Relaxed structures from a DFT study of SiCl3CH2CHCH2 adsorbed on Si-terminated CoSi2(111)

They can include metastable forms and reference structures, such as a clean host or a free molecule. Learned potentials proposed many of the starting structures, and made any amorphous part.

A slab (C3Cl3Co36H5Si73), relaxed in rev-vdW-DF2 with the first 54 atoms held:
120
Lattice="11.3475 0 0 -5.6737 9.8272 0 0 0 30" pbc="T T F"
Si 0 2.184 6
Si 3.783 2.184 6
Si 7.565 2.184 6
Si -1.891 5.46 6
Si 1.891 5.46 6
Si 5.674 5.46 6
Si -3.782 8.735 6
Si 0 8.735 6
Si 3.783 8.735 6
Co 1.891 1.092 6.772
Co 5.674 1.092 6.772
Co 9.456 1.092 6.772
Co 0 4.368 6.772
Co 3.783 4.368 6.772
Co 7.565 4.368 6.772
Co -1.891 7.643 6.772
Co 1.891 7.643 6.772
Co 5.674 7.643 6.772
Si 0 0 7.544
Si 3.783 0 7.544
Si 7.565 0 7.544
Si -1.891 3.276 7.544
Si 1.891 3.276 7.544
Si 5.674 3.276 7.544
Si -3.783 6.552 7.544
Si 0 6.552 7.544
Si 3.783 6.552 7.544
Si 1.891 1.092 9.088
Si 5.674 1.092 9.088
Si 9.456 1.092 9.088
Si 0 4.368 9.088
Si 3.783 4.368 9.088
Si 7.565 4.368 9.088
Si -1.891 7.643 9.088
Si 1.891 7.643 9.088
Si 5.674 7.643 9.088
Co 0 0 9.861
Co 3.783 0 9.861
Co 7.565 0 9.861
Co -1.891 3.276 9.861
Co 1.891 3.276 9.861
Co 5.674 3.276 9.861
Co -3.783 6.552 9.861
Co 0 6.552 9.861
Co 3.783 6.552 9.861
Si 0 2.184 10.633
Si 3.783 2.184 10.633
Si 7.565 2.184 10.633
Si -1.891 5.46 10.633
Si 1.891 5.46 10.633
Si 5.674 5.46 10.633
Si -3.782 8.735 10.633
Si 0 8.735 10.633
Si 3.783 8.735 10.633
Si -1.855 3.256 12.193
Si 1.928 3.256 12.193
Si 5.708 3.255 12.193
Si -3.746 6.53 12.194
Si 0.036 6.53 12.194
Si 3.817 6.529 12.193
Si -5.637 9.806 12.193
Si -1.855 9.806 12.193
Si 1.926 9.805 12.193
Co 0.035 2.167 12.935
Co 3.815 2.165 12.938
Co 7.596 2.165 12.936
Co -1.858 5.441 12.939
Co 1.923 5.441 12.94
Co 5.705 5.44 12.937
Co -3.749 8.716 12.938
Co 0.032 8.715 12.938
Co 3.815 8.714 12.937
Si 1.919 1.076 13.712
Si 5.701 1.075 13.712
Si 9.484 1.076 13.704
Si 0.027 4.352 13.717
Si 3.809 4.352 13.716
Si 7.592 4.352 13.711
Si -1.864 7.627 13.716
Si 1.918 7.627 13.715
Si 5.701 7.627 13.711
Si 0.031 2.169 15.252
Si 3.81 2.167 15.257
Si 7.592 2.168 15.256
Si -1.862 5.444 15.257
Si 1.919 5.443 15.259
Si 5.7 5.441 15.255
Si -3.753 8.717 15.256
Si 0.028 8.717 15.257
Si 3.81 8.716 15.256
Co 1.917 1.076 16.015
Co 5.7 1.076 16.014
Co 9.484 1.077 15.999
Co 0.027 4.351 16.023
Co 3.808 4.351 16.019
Co 7.59 4.353 16.012
Co -1.864 7.627 16.021
Co 1.918 7.627 16.019
Co 5.701 7.625 16.012
Si -1.875 3.262 16.686
Si 1.914 3.262 16.703
Si 5.695 3.263 16.699
Si -3.762 6.538 16.699
Si 0.021 6.539 16.703
Si 3.804 6.54 16.701
Si -5.657 9.81 16.682
Si -1.868 9.815 16.695
Si 1.915 9.816 16.693
H -0.209 2.074 19.078
H 1.817 0.621 19.341
Cl 7.814 2.025 19.883
Cl 4.009 9.09 19.989
C -0.315 2.192 20.171
C 1.87 0.974 20.375
H -0.556 3.251 20.37
Si 9.53 1.197 20.67
C 0.919 1.753 20.897
H 2.737 0.668 20.96
H 1.007 2.086 21.936
Cl 9.328 1.149 22.711

A slab (C3Cl3Co36H5Si73), relaxed in rev-vdW-DF2 with the first 54 atoms held:
120
Lattice="11.3475 0 0 -5.6737 9.8272 0 0 0 30" pbc="T T F"
Si 0 2.184 6
Si 3.783 2.184 6
Si 7.565 2.184 6
Si -1.891 5.46 6
Si 1.891 5.46 6
Si 5.674 5.46 6
Si -3.782 8.735 6
Si 0 8.735 6
Si 3.783 8.735 6
Co 1.891 1.092 6.772
Co 5.674 1.092 6.772
Co 9.456 1.092 6.772
Co 0 4.368 6.772
Co 3.783 4.368 6.772
Co 7.565 4.368 6.772
Co -1.891 7.643 6.772
Co 1.891 7.643 6.772
Co 5.674 7.643 6.772
Si 0 0 7.544
Si 3.783 0 7.544
Si 7.565 0 7.544
Si -1.891 3.276 7.544
Si 1.891 3.276 7.544
Si 5.674 3.276 7.544
Si -3.783 6.552 7.544
Si 0 6.552 7.544
Si 3.783 6.552 7.544
Si 1.891 1.092 9.088
Si 5.674 1.092 9.088
Si 9.456 1.092 9.088
Si 0 4.368 9.088
Si 3.783 4.368 9.088
Si 7.565 4.368 9.088
Si -1.891 7.643 9.088
Si 1.891 7.643 9.088
Si 5.674 7.643 9.088
Co 0 0 9.861
Co 3.783 0 9.861
Co 7.565 0 9.861
Co -1.891 3.276 9.861
Co 1.891 3.276 9.861
Co 5.674 3.276 9.861
Co -3.783 6.552 9.861
Co 0 6.552 9.861
Co 3.783 6.552 9.861
Si 0 2.184 10.633
Si 3.783 2.184 10.633
Si 7.565 2.184 10.633
Si -1.891 5.46 10.633
Si 1.891 5.46 10.633
Si 5.674 5.46 10.633
Si -3.782 8.735 10.633
Si 0 8.735 10.633
Si 3.783 8.735 10.633
Si -1.855 3.257 12.193
Si 1.927 3.256 12.194
Si 5.711 3.256 12.193
Si -3.748 6.529 12.193
Si 0.036 6.53 12.194
Si 3.817 6.53 12.194
Si -5.639 9.807 12.194
Si -1.855 9.806 12.194
Si 1.929 9.805 12.193
Co 0.032 2.167 12.937
Co 3.817 2.166 12.937
Co 7.599 2.165 12.934
Co -1.859 5.441 12.939
Co 1.923 5.441 12.941
Co 5.704 5.44 12.938
Co -3.751 8.716 12.934
Co 0.035 8.716 12.937
Co 3.815 8.715 12.939
Si 1.919 1.077 13.706
Si 5.703 1.076 13.709
Si 9.483 1.076 13.712
Si 0.028 4.353 13.717
Si 3.809 4.353 13.717
Si 7.592 4.352 13.711
Si -1.864 7.628 13.71
Si 1.919 7.627 13.717
Si 5.702 7.626 13.715
Si 0.029 2.172 15.255
Si 3.814 2.171 15.257
Si 7.595 2.168 15.252
Si -1.861 5.443 15.259
Si 1.921 5.443 15.261
Si 5.701 5.441 15.257
Si -3.753 8.719 15.251
Si 0.033 8.718 15.255
Si 3.812 8.715 15.256
Co 1.919 1.078 16.003
Co 5.705 1.078 16.009
Co 9.482 1.077 16.013
Co 0.028 4.353 16.023
Co 3.809 4.353 16.023
Co 7.593 4.351 16.011
Co -1.866 7.63 16.011
Co 1.921 7.628 16.022
Co 5.708 7.626 16.021
Si -1.87 3.263 16.699
Si 1.914 3.259 16.704
Si 5.698 3.263 16.7
Si -3.758 6.53 16.701
Si 0.02 6.542 16.699
Si 3.809 6.54 16.705
Si -5.657 9.821 16.675
Si -1.865 9.819 16.679
Si 1.913 9.816 16.698
H -3.989 9.021 18.703
H -2.106 7.461 19.579
C -4.002 8.586 19.726
C -3.181 7.342 19.759
H 8.315 5.232 19.944
C 7.669 6.111 19.948
H 6.289 8.388 19.972
H 6.601 5.945 20.114
Cl 4.206 0.653 20.248
Cl 1.084 1.808 20.442
Si 2.277 0.171 20.783
Cl -3.429 9.545 22.779

A slab (C3Cl3Co36H5Si73), relaxed in rev-vdW-DF2 with the first 54 atoms held:
120
Lattice="11.3475 0 0 -5.6737 9.8272 0 0 0 30" pbc="T T F"
Si 0 2.184 6
Si 3.783 2.184 6
Si 7.565 2.184 6
Si -1.891 5.46 6
Si 1.891 5.46 6
Si 5.674 5.46 6
Si -3.782 8.735 6
Si 0 8.735 6
Si 3.783 8.735 6
Co 1.891 1.092 6.772
Co 5.674 1.092 6.772
Co 9.456 1.092 6.772
Co 0 4.368 6.772
Co 3.783 4.368 6.772
Co 7.565 4.368 6.772
Co -1.891 7.643 6.772
Co 1.891 7.643 6.772
Co 5.674 7.643 6.772
Si 0 0 7.544
Si 3.783 0 7.544
Si 7.565 0 7.544
Si -1.891 3.276 7.544
Si 1.891 3.276 7.544
Si 5.674 3.276 7.544
Si -3.783 6.552 7.544
Si 0 6.552 7.544
Si 3.783 6.552 7.544
Si 1.891 1.092 9.088
Si 5.674 1.092 9.088
Si 9.456 1.092 9.088
Si 0 4.368 9.088
Si 3.783 4.368 9.088
Si 7.565 4.368 9.088
Si -1.891 7.643 9.088
Si 1.891 7.643 9.088
Si 5.674 7.643 9.088
Co 0 0 9.861
Co 3.783 0 9.861
Co 7.565 0 9.861
Co -1.891 3.276 9.861
Co 1.891 3.276 9.861
Co 5.674 3.276 9.861
Co -3.783 6.552 9.861
Co 0 6.552 9.861
Co 3.783 6.552 9.861
Si 0 2.184 10.633
Si 3.783 2.184 10.633
Si 7.565 2.184 10.633
Si -1.891 5.46 10.633
Si 1.891 5.46 10.633
Si 5.674 5.46 10.633
Si -3.782 8.735 10.633
Si 0 8.735 10.633
Si 3.783 8.735 10.633
Si -1.855 3.253 12.194
Si 1.928 3.254 12.194
Si 5.709 3.252 12.193
Si -3.746 6.53 12.193
Si 0.037 6.53 12.193
Si 3.818 6.529 12.193
Si -5.637 9.806 12.193
Si -1.854 9.807 12.193
Si 1.926 9.805 12.193
Co 0.034 2.164 12.939
Co 3.815 2.164 12.94
Co 7.597 2.163 12.937
Co -1.857 5.439 12.937
Co 1.924 5.439 12.938
Co 5.707 5.438 12.936
Co -3.748 8.718 12.935
Co 0.032 8.716 12.939
Co 3.814 8.716 12.936
Si 1.919 1.076 13.717
Si 5.701 1.075 13.716
Si 9.484 1.075 13.713
Si 7.593 4.35 13.71
Si 0.028 4.351 13.715
Si 3.81 4.351 13.715
Si -1.864 7.626 13.713
Si 1.919 7.626 13.713
Si 5.702 7.626 13.704
Si 0.03 2.166 15.257
Si 3.811 2.166 15.259
Si 7.593 2.163 15.255
Si -1.861 5.44 15.255
Si 1.92 5.44 15.256
Si 5.703 5.439 15.256
Si -3.751 8.72 15.253
Si 0.028 8.718 15.257
Si 3.81 8.717 15.256
Co 1.919 1.074 16.023
Co 5.701 1.074 16.02
Co 9.482 1.075 16.015
Co 0.028 4.349 16.02
Co 7.593 4.347 16.01
Co 3.81 4.351 16.019
Co -1.865 7.625 16.016
Co 1.919 7.626 16.015
Co 5.703 7.627 16
Si -1.871 3.261 16.699
Si 1.914 3.262 16.703
Si 5.697 3.263 16.7
Si -3.764 6.533 16.683
Si 0.024 6.537 16.694
Si 3.808 6.539 16.693
Si -5.656 9.812 16.688
Si -1.868 9.813 16.702
Si 1.914 9.812 16.701
H -4.012 8.647 19.077
H -1.839 7.432 19.331
Cl 4.031 8.317 19.921
Cl 6.136 5.729 19.985
C -4.124 8.764 20.17
C -1.819 7.79 20.363
H -4.464 9.797 20.361
Si 5.822 7.638 20.683
H -0.919 7.584 20.944
C -2.847 8.458 20.892
H -2.792 8.798 21.931
Cl 5.65 7.558 22.726

A slab (C3Cl3Co36H5Si73), relaxed in rev-vdW-DF2 with the first 54 atoms held:
120
Lattice="11.3475 0 0 -5.6737 9.8272 0 0 0 30" pbc="T T F"
Si 0 2.184 6
Si 3.783 2.184 6
Si 7.565 2.184 6
Si -1.891 5.46 6
Si 1.891 5.46 6
Si 5.674 5.46 6
Si -3.782 8.735 6
Si 0 8.735 6
Si 3.783 8.735 6
Co 1.891 1.092 6.772
Co 5.674 1.092 6.772
Co 9.456 1.092 6.772
Co 0 4.368 6.772
Co 3.783 4.368 6.772
Co 7.565 4.368 6.772
Co -1.891 7.643 6.772
Co 1.891 7.643 6.772
Co 5.674 7.643 6.772
Si 0 0 7.544
Si 3.783 0 7.544
Si 7.565 0 7.544
Si -1.891 3.276 7.544
Si 1.891 3.276 7.544
Si 5.674 3.276 7.544
Si -3.783 6.552 7.544
Si 0 6.552 7.544
Si 3.783 6.552 7.544
Si 1.891 1.092 9.088
Si 5.674 1.092 9.088
Si 9.456 1.092 9.088
Si 0 4.368 9.088
Si 3.783 4.368 9.088
Si 7.565 4.368 9.088
Si -1.891 7.643 9.088
Si 1.891 7.643 9.088
Si 5.674 7.643 9.088
Co 0 0 9.861
Co 3.783 0 9.861
Co 7.565 0 9.861
Co -1.891 3.276 9.861
Co 1.891 3.276 9.861
Co 5.674 3.276 9.861
Co -3.783 6.552 9.861
Co 0 6.552 9.861
Co 3.783 6.552 9.861
Si 0 2.184 10.633
Si 3.783 2.184 10.633
Si 7.565 2.184 10.633
Si -1.891 5.46 10.633
Si 1.891 5.46 10.633
Si 5.674 5.46 10.633
Si -3.782 8.735 10.633
Si 0 8.735 10.633
Si 3.783 8.735 10.633
Si -1.855 3.254 12.194
Si 1.926 3.254 12.194
Si 5.708 3.253 12.193
Si -3.746 6.53 12.194
Si 0.037 6.529 12.193
Si 3.817 6.531 12.194
Si -5.637 9.807 12.194
Si -1.854 9.807 12.193
Si 1.927 9.808 12.193
Co 0.032 2.165 12.941
Co 3.813 2.164 12.938
Co 7.598 2.165 12.939
Co -1.856 5.44 12.937
Co 1.924 5.439 12.939
Co 5.705 5.439 12.934
Co -3.748 8.717 12.937
Co 0.034 8.716 12.934
Co 3.814 8.718 12.937
Si 1.918 1.076 13.717
Si 5.701 1.076 13.71
Si 9.484 1.077 13.717
Si 0.028 4.351 13.717
Si 3.811 4.35 13.715
Si 7.592 4.352 13.71
Si -1.862 7.627 13.709
Si 1.919 7.627 13.712
Si 5.701 7.628 13.706
Si 0.03 2.167 15.261
Si 3.809 2.164 15.256
Si 7.595 2.167 15.259
Si -1.859 5.441 15.255
Si 1.921 5.439 15.256
Si 5.703 5.442 15.252
Si -3.751 8.721 15.257
Si 0.03 8.719 15.251
Si 3.812 8.722 15.255
Co 1.918 1.076 16.022
Co 5.702 1.074 16.011
Co 9.484 1.077 16.023
Co 3.816 4.349 16.021
Co 0.03 4.351 16.022
Co 7.591 4.353 16.011
Co -1.86 7.628 16.009
Co 1.917 7.628 16.013
Co 5.702 7.629 16.005
Si -1.871 3.266 16.699
Si 1.918 3.264 16.705
Si 5.698 3.253 16.7
Si -3.756 6.542 16.679
Si 0.022 6.54 16.698
Si 3.8 6.544 16.677
Si -5.651 9.81 16.704
Si -1.867 9.814 16.7
Si 1.912 9.814 16.699
H 5.476 5.722 18.707
H 7.347 4.139 19.569
C 5.463 5.283 19.728
C 6.273 4.03 19.753
H 6.402 1.919 19.935
C 5.764 2.804 19.944
H 4.406 5.094 19.978
H 4.696 2.647 20.115
Cl -3.327 7.144 20.249
Cl 4.913 8.335 20.463
Si 6.089 6.682 20.79
Cl 6.06 6.218 22.783

A slab (C3Cl3Co36H5Si73), relaxed in rev-vdW-DF2 with the first 54 atoms held:
120
Lattice="11.3475 0 0 -5.6737 9.8272 0 0 0 30" pbc="T T F"
Si 0 2.184 6
Si 3.783 2.184 6
Si 7.565 2.184 6
Si -1.891 5.46 6
Si 1.891 5.46 6
Si 5.674 5.46 6
Si -3.782 8.735 6
Si 0 8.735 6
Si 3.783 8.735 6
Co 1.891 1.092 6.772
Co 5.674 1.092 6.772
Co 9.456 1.092 6.772
Co 0 4.368 6.772
Co 3.783 4.368 6.772
Co 7.565 4.368 6.772
Co -1.891 7.643 6.772
Co 1.891 7.643 6.772
Co 5.674 7.643 6.772
Si 0 0 7.544
Si 3.783 0 7.544
Si 7.565 0 7.544
Si -1.891 3.276 7.544
Si 1.891 3.276 7.544
Si 5.674 3.276 7.544
Si -3.783 6.552 7.544
Si 0 6.552 7.544
Si 3.783 6.552 7.544
Si 1.891 1.092 9.088
Si 5.674 1.092 9.088
Si 9.456 1.092 9.088
Si 0 4.368 9.088
Si 3.783 4.368 9.088
Si 7.565 4.368 9.088
Si -1.891 7.643 9.088
Si 1.891 7.643 9.088
Si 5.674 7.643 9.088
Co 0 0 9.861
Co 3.783 0 9.861
Co 7.565 0 9.861
Co -1.891 3.276 9.861
Co 1.891 3.276 9.861
Co 5.674 3.276 9.861
Co -3.783 6.552 9.861
Co 0 6.552 9.861
Co 3.783 6.552 9.861
Si 0 2.184 10.633
Si 3.783 2.184 10.633
Si 7.565 2.184 10.633
Si -1.891 5.46 10.633
Si 1.891 5.46 10.633
Si 5.674 5.46 10.633
Si -3.782 8.735 10.633
Si 0 8.735 10.633
Si 3.783 8.735 10.633
Si -1.855 3.254 12.194
Si 1.927 3.253 12.194
Si 5.71 3.252 12.194
Si -3.745 6.531 12.193
Si 0.035 6.531 12.193
Si 3.818 6.531 12.194
Si -5.637 9.808 12.193
Si -1.855 9.807 12.193
Si 1.928 9.807 12.193
Co 0.033 2.165 12.941
Co 3.815 2.163 12.939
Co 7.598 2.164 12.939
Co -1.858 5.439 12.938
Co 1.922 5.439 12.937
Co 5.707 5.439 12.934
Co -3.749 8.718 12.936
Co 0.033 8.718 12.935
Co 3.816 8.718 12.937
Si 1.918 1.076 13.718
Si 5.702 1.076 13.716
Si 9.484 1.077 13.717
Si 0.027 4.351 13.717
Si 3.81 4.351 13.709
Si 7.593 4.351 13.713
Si -1.863 7.627 13.71
Si 1.918 7.628 13.707
Si 5.703 7.627 13.707
Si 0.029 2.166 15.261
Si 3.811 2.165 15.259
Si 7.595 2.165 15.258
Si -1.86 5.441 15.258
Si 1.916 5.44 15.256
Si 5.704 5.439 15.251
Si -3.752 8.721 15.254
Si 0.028 8.721 15.252
Si 3.813 8.72 15.256
Co 1.918 1.075 16.023
Co 5.701 1.076 16.02
Co 9.484 1.075 16.023
Co 0.027 4.351 16.024
Co 3.809 4.35 16.009
Co 7.592 4.351 16.015
Co -1.861 7.628 16.009
Co 1.915 7.629 16.005
Co 5.706 7.623 16.005
Si -1.872 3.264 16.704
Si 1.915 3.264 16.703
Si 5.696 3.263 16.698
Si -3.751 6.537 16.688
Si 0.022 6.54 16.7
Si 3.798 6.543 16.668
Si -5.652 9.808 16.7
Si -1.869 9.811 16.701
Si 1.913 9.811 16.7
H 5.442 5.653 18.8
H 6.869 7.728 19.463
C 5.803 5.827 19.834
C 7.015 6.704 19.826
Cl 3.967 8.465 20.042
C -3.114 6.322 20.228
H -2.266 7.006 20.189
H 6.017 4.837 20.27
Cl 2.663 5.415 20.321
H -2.924 5.312 20.599
Si 4.328 6.554 20.719
Cl 4.621 6.628 22.744

A slab (C3Cl3Co36H5Si73), relaxed in rev-vdW-DF2 with the first 54 atoms held:
120
Lattice="11.3475 0 0 -5.6737 9.8272 0 0 0 30" pbc="T T F"
Si 0 2.184 6
Si 3.783 2.184 6
Si 7.565 2.184 6
Si -1.891 5.46 6
Si 1.891 5.46 6
Si 5.674 5.46 6
Si -3.782 8.735 6
Si 0 8.735 6
Si 3.783 8.735 6
Co 1.891 1.092 6.772
Co 5.674 1.092 6.772
Co 9.456 1.092 6.772
Co 0 4.368 6.772
Co 3.783 4.368 6.772
Co 7.565 4.368 6.772
Co -1.891 7.643 6.772
Co 1.891 7.643 6.772
Co 5.674 7.643 6.772
Si 0 0 7.544
Si 3.783 0 7.544
Si 7.565 0 7.544
Si -1.891 3.276 7.544
Si 1.891 3.276 7.544
Si 5.674 3.276 7.544
Si -3.783 6.552 7.544
Si 0 6.552 7.544
Si 3.783 6.552 7.544
Si 1.891 1.092 9.088
Si 5.674 1.092 9.088
Si 9.456 1.092 9.088
Si 0 4.368 9.088
Si 3.783 4.368 9.088
Si 7.565 4.368 9.088
Si -1.891 7.643 9.088
Si 1.891 7.643 9.088
Si 5.674 7.643 9.088
Co 0 0 9.861
Co 3.783 0 9.861
Co 7.565 0 9.861
Co -1.891 3.276 9.861
Co 1.891 3.276 9.861
Co 5.674 3.276 9.861
Co -3.783 6.552 9.861
Co 0 6.552 9.861
Co 3.783 6.552 9.861
Si 0 2.184 10.633
Si 3.783 2.184 10.633
Si 7.565 2.184 10.633
Si -1.891 5.46 10.633
Si 1.891 5.46 10.633
Si 5.674 5.46 10.633
Si -3.782 8.735 10.633
Si 0 8.735 10.633
Si 3.783 8.735 10.633
Si -1.874 3.255 12.191
Si 1.918 3.263 12.188
Si 5.716 3.256 12.192
Si -3.752 6.531 12.19
Si 0.025 6.537 12.192
Si 3.813 6.534 12.19
Si -5.655 9.807 12.174
Si -1.854 9.811 12.176
Si 1.92 9.806 12.197
Co 0.009 2.171 12.938
Co 3.824 2.177 12.94
Co 7.591 2.159 12.947
Co -1.87 5.438 12.939
Co 1.915 5.446 12.947
Co 5.706 5.44 12.937
Co -3.757 8.716 12.937
Co 0.023 8.721 12.959
Co 3.811 8.718 12.957
Si 1.912 1.085 13.598
Si 5.694 1.074 13.728
Si 9.476 1.073 13.73
Si 7.585 4.343 13.717
Si 0.016 4.354 13.704
Si 3.808 4.361 13.701
Si -1.876 7.628 13.686
Si 1.91 7.635 13.71
Si 5.7 7.63 13.693
Si -1.883 5.437 15.25
Si 5.711 5.448 15.248
Si 7.582 2.135 15.268
Si -0.027 2.172 15.258
Si 3.846 2.183 15.262
Si 1.912 5.461 15.256
Si -3.76 8.746 15.255
Si 0.019 8.719 15.289
Si 3.796 8.714 15.279
Co 1.915 1.163 15.805
Co 5.665 1.054 16.046
Co 7.584 4.328 16.023
Co -0.004 4.357 16.011
Co 3.827 4.375 16.009
Co -1.881 7.628 15.972
Co 1.907 7.625 16.018
Co 5.699 7.637 15.985
Co 9.494 1.049 16.052
Si 1.914 3.324 16.573
Si 7.577 6.525 16.644
Si 9.459 3.248 16.705
Si 5.696 3.254 16.69
Si -0.007 6.538 16.666
Si 3.815 6.552 16.679
Si 1.902 9.825 16.709
Si -5.572 9.814 16.751
Si -1.978 9.825 16.76
C 1.129 0.367 18.385
C 2.678 0.108 18.477
H 0.92 1.432 18.588
H 3.501 2.096 18.914
H -2.855 8.915 18.874
H -5.041 9.62 19.189
C 3.314 1.138 19.435
Cl -0.053 8.657 19.662
Cl 6.375 2.048 20.127
Si 4.89 0.639 20.322
H 2.606 1.369 20.252
Cl 4.502 0.429 22.331
